Relaxed surfaces of La2NbO5 (C2/m)

Miller indices refer to the conventional cell with roughly a = 12.2 Å, b = 5.8 Å, c = 9.2 Å, beta = 132.7°. A slab's termination, or an adsorbate's site, needn't be the most stable one. Unless it was free, the lattice is the bulk crystal's, which may come from another functional.

A (110) slab (12 La, 6 Nb and 30 O atoms), relaxed in r2SCAN:
48
Lattice="6.8697 0 0 0.8784 7.2164 0 0 0 29.1448" pbc="T T F"
O 1.821 6.042 7.727
La 6.87 4.673 8.005
O 4.695 4.156 8.367
O 2.626 0.747 8.487
O 6.96 2.279 8.614
Nb 0.694 0.432 8.72
O 6.338 6.878 8.871
La 4.393 1.894 9.062
La 3.573 5.415 9.868
O 0.926 4.885 10.191
O 1.277 0.224 10.657
O 3.252 3.141 10.815
Nb 7.078 6.67 10.861
O 5.642 1.329 11.169
La 0.933 2.728 11.272
O 5.236 5.858 11.407
O 7.554 6.22 12.82
La 4.24 2.364 12.89
O 6.36 3.674 12.992
O 1.872 1.972 13.348
Nb 5.682 5.502 13.432
O 3.728 4.711 13.728
O 4.164 0.099 13.87
La 2.547 6.897 14.009
La 0.721 3.087 15.136
O 5.096 2.669 15.275
O 6.41 5.273 15.417
Nb 4.456 4.483 15.712
O 0.519 0.796 15.796
O 3.779 6.311 16.153
La 5.02 0.404 16.255
O 2.584 3.764 16.325
O 4.902 4.127 17.738
La 1.458 0.04 17.873
O 3.618 1.439 17.976
Nb 3.061 3.315 18.284
O 6.886 6.843 18.33
O 1.113 2.544 18.488
O 2.343 5.099 18.954
La 6.565 4.57 19.276
La 4.867 0.874 20.083
O 3.801 3.106 20.274
Nb 1.696 2.337 20.425
O 2.3 0.489 20.531
O 6.635 2.021 20.657
O 5.443 5.829 20.778
La 3.268 5.311 21.14
O 1.448 3.942 21.418

A (100) slab (12 La, 6 Nb and 30 O atoms), relaxed in r2SCAN:
48
Lattice="6.0668 0 0 0 9.3794 0 0 0 27.2712" pbc="T T F"
O 3.033 4.265 8.013
La 0 8.35 7.997
O 0 4.614 8.18
La 3.033 2.024 8.491
O 1.538 6.917 8.803
O 4.528 6.917 8.803
O 1.49 0.335 9.179
O 4.577 0.335 9.179
Nb 1.582 5.022 9.277
Nb 4.485 5.022 9.277
O 1.66 3.122 10.092
O 4.406 3.122 10.092
La 3.033 8.096 10.224
O 0 5.306 10.614
La 0 1.54 10.77
O 3.033 5.569 10.787
O 0 8.738 12.135
La 3.033 3.501 12.168
O 3.033 8.811 12.418
La 0 6.283 12.72
O 1.387 1.816 12.849
O 4.68 1.816 12.849
Nb 1.416 0 13.636
Nb 4.651 0 13.636
O 1.493 4.69 13.636
O 4.574 4.69 13.636
O 1.387 7.564 14.422
O 4.68 7.564 14.422
La 0 3.096 14.551
O 3.033 0.569 14.854
O 0 0.641 15.136
La 3.033 5.879 15.103
O 3.033 3.81 16.484
La 0 7.84 16.502
O 0 4.074 16.657
La 3.033 1.283 17.047
O 1.66 6.258 17.179
O 4.406 6.258 17.179
Nb 1.582 4.358 17.994
Nb 4.485 4.358 17.994
O 1.49 9.044 18.092
O 4.577 9.044 18.092
O 1.538 2.462 18.468
O 4.528 2.462 18.468
La 3.033 7.355 18.78
O 0 4.765 19.092
La 0 1.03 19.275
O 3.033 5.114 19.259
